Relaxed structures from a DFT study of gaseous AlCl2(dmae); name: dichloro(2-dimethylaminoethoxo)aluminium

They can include metastable forms and fragments. An ion may have rearranged or come apart. Learned potentials proposed many of the starting structures.

The neutral form of AlCl2(dmae) (1 Al, 4 C, 2 Cl, 10 H, 1 N and 1 O atoms, singlet), relaxed in ωB97X-D3(BJ):
19
pbc="F F F"
Al 1.332 -1.101 -0.548
Cl 1.665 -1.096 -2.632
Cl 3.078 -0.729 0.595
O 0.198 -2.228 0.111
C -0.839 -1.647 0.853
C -0.525 -0.165 1.113
N 0.085 0.412 -0.119
C 0.72 1.716 0.148
C -0.92 0.547 -1.197
H -0.963 -2.153 1.828
H -1.803 -1.748 0.318
H -1.415 0.417 1.411
H 0.233 -0.083 1.906
H 1.466 1.603 0.943
H 1.228 2.061 -0.763
H -0.039 2.458 0.447
H -0.436 0.958 -2.09
H -1.735 1.215 -0.871
H -1.331 -0.438 -1.453

The cation of AlCl2(dmae) (1 Al, 4 C, 2 Cl, 10 H, 1 N and 1 O atoms, charge +1, doublet), relaxed in ωB97X-D3(BJ):
19
pbc="F F F"
Al 0.184 1.009 1.501
Cl 0.176 3.053 1.308
Cl -0.342 -0.159 3.128
O 1.912 0.249 1.151
C 1.854 -0.762 0.218
C 0.419 -1.135 -0.154
N -0.424 0.094 -0.132
C -0.182 0.933 -1.341
C -1.871 -0.264 -0.054
H 2.475 -1.613 0.566
H 2.458 -0.36 -0.637
H 0.024 -1.829 0.602
H 0.373 -1.627 -1.138
H -0.433 0.359 -2.246
H 0.867 1.254 -1.384
H -0.809 1.831 -1.285
H -2.462 0.661 0.003
H -2.053 -0.867 0.845
H -2.166 -0.829 -0.951

The anion of AlCl2(dmae) (1 Al, 4 C, 2 Cl, 10 H, 1 N and 1 O atoms, charge -1, doublet), relaxed in ωB97X-D3(BJ):
19
pbc="F F F"
Al 1.464 -1.221 -1.02
Cl 2.514 -2.896 -2.065
Cl 2.954 -0.597 0.542
O 0.159 -2.118 -0.221
C -0.776 -1.602 0.657
C -0.454 -0.158 1.061
N -0.031 0.598 -0.112
C 0.602 1.86 0.228
C -1.098 0.783 -1.081
H -0.827 -2.207 1.588
H -1.797 -1.645 0.215
H -1.327 0.314 1.566
H 0.394 -0.161 1.762
H 1.429 1.676 0.927
H 1.025 2.31 -0.684
H -0.117 2.577 0.681
H -0.698 1.308 -1.962
H -1.942 1.371 -0.659
H -1.474 -0.191 -1.423

The neutral form of AlCl(dmae) (1 Al, 4 C, 1 Cl, 10 H, 1 N and 1 O atoms, doublet), relaxed in ωB97X-D3(BJ):
18
pbc="F F F"
Al -1.535 -1.149 0.651
Cl -2.461 0.091 2.156
O -0.093 -1.98 1.181
C 1.115 -1.291 1.022
C 0.837 0.172 0.651
N -0.31 0.215 -0.294
C 0.067 -0.327 -1.615
C -0.838 1.582 -0.438
H 1.74 -1.773 0.243
H 1.707 -1.307 1.955
H 0.523 0.726 1.548
H 1.718 0.675 0.214
H 0.883 0.269 -2.058
H 0.394 -1.371 -1.513
H -0.807 -0.301 -2.279
H -1.731 1.56 -1.079
H -1.128 1.966 0.547
H -0.081 2.244 -0.892

The cation of AlCl(dmae) (1 Al, 4 C, 1 Cl, 10 H, 1 N and 1 O atoms, charge +1, singlet), relaxed in ωB97X-D3(BJ):
18
pbc="F F F"
Al -1.324 -0.883 0.911
Cl -3.352 -0.82 0.87
O -0.035 -1.71 1.598
C 1.222 -1.246 1.103
C 1.058 0.181 0.561
N -0.25 0.283 -0.179
C -0.153 -0.34 -1.534
C -0.716 1.692 -0.295
H 1.588 -1.938 0.327
H 1.959 -1.241 1.92
H 1 0.891 1.401
H 1.886 0.487 -0.096
H 0.566 0.221 -2.15
H 0.189 -1.381 -1.447
H -1.14 -0.317 -2.018
H -1.687 1.711 -0.808
H -0.826 2.13 0.706
H 0.015 2.28 -0.87

The anion of AlCl(dmae) (1 Al, 4 C, 1 Cl, 10 H, 1 N and 1 O atoms, charge -1, singlet), relaxed in ωB97X-D3(BJ):
18
pbc="F F F"
Al -1.361 -1.989 -0.598
Cl -3.181 -0.594 0.115
O -0.732 -0.989 -1.959
C -0.174 0.279 -1.916
C -0.18 0.873 -0.497
N 0.141 -0.149 0.493
C 1.506 -0.631 0.392
C -0.201 0.254 1.845
H 0.871 0.256 -2.302
H -0.719 0.992 -2.572
H 0.524 1.735 -0.437
H -1.193 1.231 -0.265
H 1.683 -1.045 -0.611
H 1.662 -1.443 1.118
H 2.25 0.174 0.588
H 0.409 1.117 2.194
H -0.038 -0.591 2.532
H -1.267 0.519 1.881
